Relaxed structures: amorphous Ge33Sb20Se41S6

A learned potential made each cell by melting and quenching, and DFT then relaxed it at 0 K.

A cell of the glass, with its volume free (33 Ge, 6 S, 20 Sb and 41 Se atoms), relaxed in r2SCAN+rVV10:
100
Lattice="14.1097 0 0 0 14.1097 0 0 0 14.1097" pbc="T T T"
Se 9.951 9.529 0.091
Sb 2.239 4.315 0.385
Se 6.339 9.498 0.385
Se 9.609 3.444 0.45
Ge 3.375 11.042 1.024
Se 0.667 11.141 1
Ge 5.898 13.834 0.95
Ge 8.07 12.683 1.361
Ge 9.905 0.282 1.638
Se 6.009 2.084 1.565
Sb 3.922 6.28 1.715
Sb 13.779 4.397 1.857
Sb 10.792 7.127 1.896
Ge 0.175 7.15 1.86
Se 3.98 13.183 2.203
Ge 6.996 9.367 2.639
Ge 9.31 3.894 2.787
Se 11.611 12.832 2.781
Se 0.899 0.063 2.921
Ge 2.46 2.006 2.867
Se 2.136 7.548 3.121
Se 12.644 8.429 3.146
Se 7.46 5.357 3.189
Ge 8.543 7.502 3.331
Se 8.234 11.345 3.344
Se 11.24 5.054 3.547
Sb 12.725 0.954 3.655
Se 4.422 4.482 3.705
S 9.077 1.976 3.877
Se 5.05 9.306 3.972
Se 0.792 3.521 4.244
S 5.862 0.554 4.587
Ge 3.709 1.332 5.018
Sb 11.593 11.162 5.069
Sb 2.573 5.153 5.328
S 14.03 11.765 5.256
Ge 7.26 2.567 5.425
Ge 6.595 10.506 5.475
Se 9.095 7.983 5.626
Ge 5.567 12.804 5.946
Ge 13.328 13.946 6.088
Se 3.119 13.243 6.158
Se 2.149 9.309 6.48
Sb 13.799 7.23 6.582
Se 9.273 4.169 6.666
Se 11.079 13.024 6.733
S 8.167 1.022 7.026
Sb 3.568 3.089 7.047
Ge 8.34 6.275 7.12
Se 5.981 5.89 7.311
S 12.188 5.497 7.493
Ge 0.441 10.863 7.528
Se 12.601 9.271 7.62
Sb 1.028 1.884 7.706
Ge 6.043 10 7.83
Ge 6.527 13.762 8.024
Se 8.373 10.595 8.266
Se 1.305 6.24 8.423
Ge 2.808 8.103 8.421
Se 11.325 1.859 8.58
Ge 5.285 7.782 8.589
Ge 8.834 2.65 8.697
Sb 2.764 13.812 8.764
Se 4.957 1.081 9.142
Se 9.15 7.381 9.081
Se 4.73 11.434 9.167
Ge 11.223 6.269 9.318
Ge 8.004 12.542 9.591
Sb 12.946 13.615 9.828
Sb 0.815 3.622 10.236
Ge 10.38 12.753 10.411
Se 2.345 9.168 10.463
Ge 12.236 2.846 10.589
Se 3.99 4.091 10.558
Se 10.629 10.418 10.744
Se 10.381 4.443 10.751
Ge 6.377 4.925 10.868
Se 12.455 7.445 10.917
Se 5.694 7.432 10.975
Se 0.188 11.753 11.152
Sb 6.412 11.513 11.455
Se 1.913 1.621 11.642
Ge 3.208 7.176 11.576
Ge 12.496 0.876 12.097
Se 7.583 1.478 12.099
Sb 0.842 5.749 12.417
Sb 5.31 14.057 12.441
Ge 10.889 6.287 12.587
Ge 4.017 2.88 12.666
S 3.292 12.041 12.913
Sb 11.886 10.866 12.979
Sb 10.512 13.494 13.047
Ge 1.136 12.568 13.21
Se 12.694 4.709 13.371
Se 6.289 5.04 13.386
Se 3.138 8.389 13.75
Sb 0.567 8.622 13.662
Ge 8.093 11.001 13.664
Sb 0.461 1.029 13.783
Ge 7.318 2.962 13.912

A cell of the glass, with its volume free (33 Ge, 6 S, 20 Sb and 41 Se atoms), relaxed in r2SCAN+rVV10:
100
Lattice="13.9948 0 0 0 13.9948 0 0 0 13.9948" pbc="T T T"
Ge 6.277 2.4 0.234
Ge 4.298 5.379 0.226
Se 8.518 11.174 0.358
Sb 4.866 9.212 0.525
Se 10.426 3.752 0.675
Se 8.046 0.951 0.924
Ge 10.72 12.17 1.177
S 6.805 7.866 1.348
Ge 2.191 12.03 1.492
Sb 0.469 1.476 1.625
Ge 4.229 2.23 1.627
Se 13.98 12.839 1.721
Ge 4.059 13.727 1.684
Se 13.975 4.697 1.939
Se 3.375 6.474 2.197
Se 10.758 9.745 2.236
Ge 11.941 3.697 2.598
Sb 6.829 10.078 2.553
S 12.346 1.525 2.84
S 6.691 5.015 3.041
Se 2.383 10.223 3.027
Sb 13.255 8.638 3.136
Se 9.972 13.138 3.369
Se 5.565 13.174 3.453
Sb 9.381 6.636 3.666
Ge 5.139 6.484 3.84
Se 1.909 0.978 3.939
Ge 1.572 4.866 3.937
Ge 3.496 2.839 3.972
Ge 10.728 11.11 4.238
Se 8.993 2.379 4.281
Ge 10.42 4.302 4.435
Se 5.607 8.66 4.542
Se 11.793 7.014 4.618
Ge 5.388 1.396 4.702
Ge 6.895 3.393 4.684
Se 1.221 7.345 4.651
Sb 1.703 11.506 5.236
Sb 13.052 10.339 5.47
Se 8.654 10.725 5.459
Se 0.107 3.729 5.765
Se 4.232 5.715 5.913
Se 13.2 0.117 6.213
Se 8.454 6.517 6.174
Ge 1.294 1.471 6.443
Ge 11.097 3.66 6.769
Ge 8.507 8.849 6.877
Sb 6.393 4.794 7.04
Sb 2.852 9.295 6.969
Ge 6.003 0.999 7.128
Sb 0.305 7.869 7.127
Ge 11.708 1.358 7.512
Se 5.855 12.639 7.473
Se 9.802 13.902 7.486
Sb 0.805 5.092 7.914
Se 10.542 8.573 8.068
Se 9.082 3.707 8.222
Se 6.652 9.366 8.223
Ge 8.201 1.479 8.295
Se 4.342 2.16 8.412
Se 12.234 4.971 8.551
Se 1.599 12.829 8.682
Sb 12.559 11.594 9.023
Ge 6.455 7.109 9.25
Se 0.929 2.273 9.421
Se 4.04 7.381 9.403
Sb 9.799 10.675 9.403
Sb 2.638 10.597 9.567
Sb 12.388 2.244 9.999
Sb 5.355 12.327 9.972
Sb 13.973 9.4 10.238
Ge 4.195 0.775 10.404
Ge 1.684 0.293 10.641
Ge 7.939 1.331 10.813
Ge 3.186 5.433 10.791
Se 12.082 13.508 10.752
Se 0.648 6.204 10.984
Ge 11.277 7.682 11.133
Se 6.065 4.41 11.25
Se 7.984 12.951 11.265
Se 9.855 5.615 11.387
S 9.51 9.317 11.516
Ge 7.396 8.096 11.553
S 9.769 2.217 11.729
Ge 5.789 2.065 11.814
Se 5.968 9.895 12.244
Ge 13.934 13.401 12.442
S 3.625 6.84 12.677
Ge 11.876 4.818 12.762
Se 13.236 1.745 13.05
Sb 0.058 9.938 13.096
Se 2.447 11.03 13.262
Sb 0.781 7.12 13.405
Se 5.012 13.006 13.506
Ge 6.646 4.776 13.587
Sb 8.542 6.712 13.608
Se 12.019 7.226 13.638
Ge 7.355 13.056 13.638
Ge 10.743 1.293 13.755
Se 2.949 3.387 13.91

A cell of the glass, with its volume free (33 Ge, 6 S, 20 Sb and 41 Se atoms), relaxed in r2SCAN+rVV10:
100
Lattice="14.0625 0 0 0 14.0625 0 0 0 14.0625" pbc="T T T"
Se 5.702 3.882 0.094
Ge 2.013 4.345 0.194
Se 3.541 9.46 0.228
Ge 0.728 12.035 0.188
Sb 5.012 6.478 0.306
S 7.224 13.76 0.265
Se 2.679 2.025 0.486
Se 13.771 4.437 0.83
Ge 8.897 12.453 1.203
Sb 12.518 1.199 1.349
Se 9.723 4.457 1.326
Se 12.796 11.359 1.29
Se 11.631 7.75 1.532
S 2.121 12.889 1.72
Se 3.059 5.678 1.863
Sb 3.488 10.935 2.388
Sb 13.596 6.467 2.547
Ge 10.798 13.545 2.51
Ge 7.364 2.222 2.622
Ge 11.134 3.005 2.708
Ge 6.271 6.702 2.703
Se 8.57 7.28 2.78
Se 7.494 11.357 2.921
Se 5.541 0.538 3.117
Ge 0.566 1.002 3.179
Ge 13.765 11.093 3.456
Se 9.546 1.352 3.657
Se 1.566 9.656 3.667
Se 5.408 8.58 3.978
Ge 12.326 4.617 4.095
Se 3.944 3.57 4.321
Ge 5.806 5.029 4.469
Ge 6.455 12.934 4.482
Se 11.933 10.158 4.594
Se 13.854 13.173 4.713
Sb 7.921 8.837 4.802
Se 7.487 3.386 4.918
Ge 11.319 12.54 4.864
Sb 13.976 2.885 5.231
Se 4.44 11.989 5.542
Se 10.606 5.338 5.574
Sb 2.061 5.942 5.767
Sb 5.215 2.053 6.064
Se 7.807 13.841 6.188
Se 11.956 1.682 6.307
Ge 9.271 11.902 6.611
Ge 5.727 6.083 6.699
Se 7.936 6.99 6.742
Sb 3.83 7.968 6.804
Sb 13.734 7.19 6.888
Se 2.466 1.902 7.063
Ge 11.163 3.731 7.295
Se 7.182 10.535 7.579
Se 1.266 10.705 7.629
Se 10.798 9.245 7.811
Ge 5.054 11.65 7.869
Sb 2.612 4.379 8.165
Ge 12.154 11.375 8.163
Sb 5.559 3.951 8.279
Sb 13.568 4.656 8.282
Sb 8.896 3.014 8.603
Se 10.167 12.9 8.679
Ge 2.864 0.29 8.865
Ge 0.761 8.636 8.881
Se 5.235 13.851 8.884
Sb 7.022 8.458 9.313
Sb 0.773 12.62 9.367
Se 9.268 5.386 9.617
Sb 3.187 7.767 9.624
Ge 4.196 10.247 9.825
Se 12.885 1.72 9.93
Sb 9.93 8.619 10.154
Ge 10.629 2.01 10.51
S 12.706 11.089 10.545
Se 2.343 1.977 10.584
Ge 12.992 8.709 10.635
Se 7.427 12.225 10.608
Se 13.32 5.49 10.689
Ge 2.54 11.54 11.07
Se 5.855 6.301 11.156
Sb 10.015 11.393 11.198
S 6.81 1.769 11.375
Sb 6.213 10.122 11.636
Ge 4.561 4.073 11.737
Ge 8.011 5.405 11.659
Ge 13.411 3.267 11.869
Se 10.224 0.181 12.11
S 10.937 3.528 12.222
Ge 7.809 14.02 12.213
S 2.589 5.244 12.314
Se 3.843 13.042 12.467
Ge 2.239 0.712 12.59
Se 0.152 8.403 12.745
Se 0.081 13.75 12.672
Ge 7.726 3.269 12.884
Ge 1.664 10.179 12.946
Se 8.838 7.081 13.126
Ge 11.096 6.099 13.818
Se 9.364 10.599 13.857
Ge 9.821 2.321 13.994

A cell of the glass, with its volume free (33 Ge, 6 S, 20 Sb and 41 Se atoms), relaxed in r2SCAN+rVV10:
100
Lattice="14.1679 0 0 0 14.1679 0 0 0 14.1679" pbc="T T T"
Se 13.258 12.15 0.217
Ge 4.772 4.852 0.358
Ge 10.008 1.001 0.632
Se 3.089 3.252 0.641
Se 1.477 7.513 0.753
S 4.249 9.55 0.895
Se 9.196 7.124 1.081
Ge 6.77 7.659 1.08
Se 7.806 13.996 1.314
Se 9.998 10.827 1.401
Ge 13.514 8.135 1.56
Ge 2.122 12.848 1.634
Se 13.598 3.995 1.676
Ge 6.266 9.91 2.038
Se 9.049 3.398 2.228
Se 5.491 6.021 2.306
Ge 1.823 4.488 2.376
Se 4.445 13.002 2.477
Ge 2.968 8.34 2.616
Ge 7.964 11.758 2.616
Se 11.309 0.486 2.681
Ge 13.089 5.985 2.792
Ge 1.751 10.594 2.863
Ge 6.777 2.551 3.041
Ge 10.53 8.049 3.062
Se 13.56 9.979 3.102
Se 0.766 0.086 3.313
Ge 1.804 2.274 3.826
S 11.054 5.777 3.835
Ge 9.845 1.903 3.857
Se 5.551 9.738 4.346
S 7.928 0.784 4.398
Ge 4.43 11.819 4.511
Se 4.008 1.484 4.553
Se 8.589 8.24 4.568
Ge 13.524 12.539 4.697
Se 0.289 6.602 4.779
Se 3.614 5.343 5.021
Se 10.583 11.5 4.975
S 2.339 11.243 5.076
Se 6.892 4.07 5.174
Ge 4.698 3.359 5.762
Se 12.485 0.243 5.992
Se 0.636 2.834 5.964
Se 10.275 2.817 5.983
Ge 12.059 5.849 6.019
Ge 9.974 9.45 5.993
Ge 1.54 4.997 6.149
Se 5.285 13.185 6.296
Se 12.148 8.425 6.445
Ge 7.942 2.032 6.515
Sb 2.468 8.508 6.786
Sb 7.303 11.704 6.922
Ge 11.02 12.83 6.929
Sb 0.369 12.072 7.29
Se 4.988 8.874 7.533
Se 9.66 6.017 7.699
Se 8.955 13.647 7.75
Se 4.344 3.018 8.104
S 9.182 9.573 8.09
Sb 4.717 5.651 8.256
Se 0.904 9.721 8.379
Sb 1.909 6.209 8.526
Se 12.255 11.71 8.605
Sb 10.96 8.006 8.825
Sb 1.256 0.675 8.924
Sb 13.123 4.329 9.156
Sb 12.684 1.453 9.382
S 9.378 2.699 9.368
Ge 10.506 4.61 9.473
Sb 4.449 13 9.738
Ge 5.46 9.425 9.801
Sb 6.984 11.666 9.81
Se 6.956 7.644 10.604
Ge 5.485 5.731 10.836
Sb 4.912 1.478 11.015
Sb 2.205 2.438 11.09
Se 3.456 9.534 11.088
Sb 1.058 12.89 11.133
Se 9.814 5.987 11.336
Se 8.349 0.211 11.486
Ge 6.799 3.634 11.519
Ge 9.146 2.571 11.72
Se 13.577 9.026 11.836
Se 10.755 11.696 11.85
Sb 13.885 4.623 11.913
Ge 13.141 11.381 12.125
Sb 12.699 1.988 12.259
Sb 3.843 11.878 12.344
Se 4.018 6.394 12.753
Se 6.57 11.314 13.007
Sb 1.021 0.779 13.126
Ge 5.475 8.502 13.179
Sb 11.524 5.5 13.279
Ge 6.972 13.635 13.28
Se 4.826 0.529 13.443
Sb 9.691 9.203 13.503
Ge 12.182 8.142 13.582
Se 6.78 3.819 13.869
Ge 10.918 12.742 14.094

A cell of the glass, with its volume free (33 Ge, 6 S, 20 Sb and 41 Se atoms), relaxed in r2SCAN+rVV10:
100
Lattice="14.1113 0 0 0 14.1113 0 0 0 14.1113" pbc="T T T"
Se 9.164 2.431 0.012
Ge 4.699 6.403 0.355
Sb 8.978 11.345 0.497
Se 2.904 4.713 0.619
Se 12.677 12.734 0.583
Ge 4.223 0.857 0.698
Se 1.906 0.113 0.947
Se 7.184 13.114 1.192
Ge 3.915 8.572 1.46
Se 10.489 7.881 1.711
Ge 9.037 0.715 1.768
Se 12.293 4.477 1.802
Se 6.18 5.415 1.925
Sb 9.847 5.339 2.21
Sb 12.168 0.48 2.316
Se 5.931 9.45 2.327
Ge 4.855 2.065 2.782
Ge 0.676 0.711 2.988
Sb 7.509 2.614 3.01
Ge 4.057 4.531 2.965
Se 9.266 10.576 2.994
Sb 1.574 11.219 3.014
Se 0.705 7.34 3.09
Sb 12.818 10.575 3.173
Se 1.152 3.049 3.478
Ge 2.631 8.742 3.56
Ge 13.089 3.959 3.963
Ge 4.134 0.289 4.393
Se 5.809 12.733 4.439
Sb 9.175 12.757 4.411
Sb 12.188 12.909 4.724
Sb 10.436 6.091 4.938
Se 8.332 7.586 4.938
Se 11.709 2.292 4.99
Sb 1.625 13.303 5.021
Ge 13.957 7.708 5.279
Se 8.062 1.662 5.424
Se 5.482 4.692 5.467
Ge 3.396 7.242 5.472
Se 12.269 9.304 5.451
Ge 13.774 5.366 5.867
Sb 2.062 4.253 6.255
Ge 6.772 6.538 6.315
Se 8.294 11.304 6.496
Se 4.35 1.408 6.632
Ge 6.309 2.764 6.575
Sb 10.164 3.663 6.569
Se 5.293 8.36 6.612
Se 1.67 8.696 6.63
Ge 5.86 13.065 6.931
Se 3.781 11.662 7.234
S 1.003 2.345 7.374
Se 12.385 4.911 7.731
Se 10.141 0.399 7.945
Ge 9.297 12.365 8.387
Sb 1.992 13.199 8.423
Ge 7.305 5.673 8.555
Se 11.2 10.962 8.594
S 0.591 11.158 8.665
Se 7.134 3.267 8.771
Se 2.049 5.365 8.771
Ge 1.284 7.669 8.823
Se 9.514 6.403 9.036
Ge 0.05 3.509 9.154
Sb 12.791 7.917 9.506
Ge 12.966 12.133 9.71
Se 13.397 0.293 9.909
Se 5.046 0.519 9.948
Sb 5.36 6.945 9.95
Ge 9.292 1.118 10.128
Ge 4.103 2.898 10.107
Se 7.72 12.112 10.182
S 7.023 8.659 10.511
Sb 4.427 10.639 10.489
Se 10.554 3.114 10.71
Ge 2.271 8.935 10.806
Se 13.072 5.842 11.018
Ge 8.772 7.397 11.076
Sb 3.169 13.165 11.117
Ge 7.238 0.138 11.396
Ge 13.999 9.359 11.439
Se 2.062 2.547 11.626
S 13.035 11.337 11.837
Se 10.352 8.93 11.941
Se 10.358 13.731 11.891
S 2.61 7.017 12.006
Se 5.676 3.381 12.171
Ge 5.881 5.807 12.327
Ge 10.917 1.779 12.647
Se 8.268 5.718 12.674
Sb 14.096 14.105 12.815
Ge 0.622 6.108 12.903
Ge 5.085 10.873 13.103
S 13.006 2.14 13.392
Ge 3.628 2.793 13.388
Ge 5.613 13.355 13.352
Sb 11.341 7.083 13.509
Se 13.684 8.402 13.655
Sb 6.993 9.239 14.108
Se 2.99 10.188 14.077

A cell of the glass, with its volume free (33 Ge, 6 S, 20 Sb and 41 Se atoms), relaxed in r2SCAN+rVV10:
100
Lattice="14.06 0 0 0 14.06 0 0 0 14.06" pbc="T T T"
Ge 5.115 1.734 0.012
Sb 13.069 5.07 0.089
Se 0.535 13.611 0.161
Se 10.672 7.868 0.303
Sb 7.958 9.04 0.376
Se 6.018 13.464 0.402
Se 5.101 8.298 0.688
S 9.363 0.45 0.822
Sb 5.699 5.695 0.816
Ge 10.463 12.557 0.854
Se 1.067 7.624 1.082
Sb 1.436 10.287 1.158
Sb 2.452 3.461 1.566
Sb 10.086 5.605 1.626
Ge 12.632 13.575 1.6
Sb 11.822 2.082 2.136
Se 7.828 2.998 2.31
Sb 7.748 7.024 2.369
Ge 5.873 13.577 2.722
Se 9.562 11.468 2.82
Se 3.647 0.369 3.031
Ge 0.113 3.223 2.987
Ge 1.523 6.682 3.299
Se 3.339 5.153 3.362
Se 13.466 12.253 3.432
Ge 7.537 1.124 3.736
Se 13.597 5.454 3.821
Se 12.05 8.598 3.765
Se 5.806 11.439 3.813
Ge 11.586 10.865 3.894
Ge 6.457 4.304 4.007
Se 5.409 7.526 4.644
Se 9.595 0.432 4.809
Se 1.803 8.536 4.771
Sb 3.435 11.866 4.816
Se 0.492 1.661 4.88
Ge 3.615 1.804 5.103
S 8.319 5.161 5.271
Se 6.232 2.186 5.434
Se 8.591 8.891 5.431
Sb 11.589 4.194 5.858
Ge 7.267 6.958 6.041
Ge 11.013 8.502 6.148
Ge 3.686 8.021 6.224
Ge 8.574 11.435 6.219
Se 11.194 11.095 6.285
Ge 9.973 2.14 6.492
Se 4.222 13.762 6.498
Ge 13.486 2.503 6.971
Se 4.106 10.325 6.988
Se 4.327 4.18 7.31
Se 1.15 5.472 7.265
Se 11.653 0.853 7.735
Se 0.772 12.35 7.696
Sb 13.524 7.346 8.032
Ge 1.668 10.07 8.035
Ge 8.049 2.428 8.078
Ge 2.508 13.832 8.242
Sb 11.107 5.653 8.312
Sb 3.283 6.363 8.446
Se 6.938 6.631 8.362
S 7.108 0.431 8.515
Ge 6.391 4.269 8.5
Se 8.294 11.119 8.694
Sb 1.597 2.316 8.913
Ge 10.165 9.376 8.866
Ge 8.98 13.444 9.513
S 9.224 3.292 9.785
Se 12.551 4.071 9.773
Se 12.29 10.238 9.83
Se 4.114 13.008 9.924
Ge 11.179 2.012 10.131
S 2.341 10.021 10.254
Sb 0.819 7.418 10.599
Se 9.294 7.828 10.61
Ge 3.989 1.402 10.738
Se 0.295 1 10.758
Ge 6.055 4.164 11.018
Se 5.587 9.022 10.989
Se 3.698 4.399 11.258
Ge 2.336 11.959 11.455
Ge 12.696 8.645 11.648
Se 6.332 1.816 11.723
Sb 0.606 4.815 11.818
Se 7.958 12.742 11.842
Se 11.407 13.443 11.872
Ge 7.401 7.968 12.067
Ge 13.824 12.394 12.084
Sb 11.146 6.273 12.276
Ge 9.311 0.844 12.581
Ge 3.772 8.489 12.575
Sb 10.049 11.319 12.55
Ge 7.142 5.614 12.659
S 3.236 0.774 12.846
Ge 1.028 1.924 13.025
Sb 9.271 4.219 13.304
Sb 2.801 5.612 13.511
Se 13.423 10.346 13.586
Se 3.423 10.857 13.56
Se 12.224 2.594 13.677
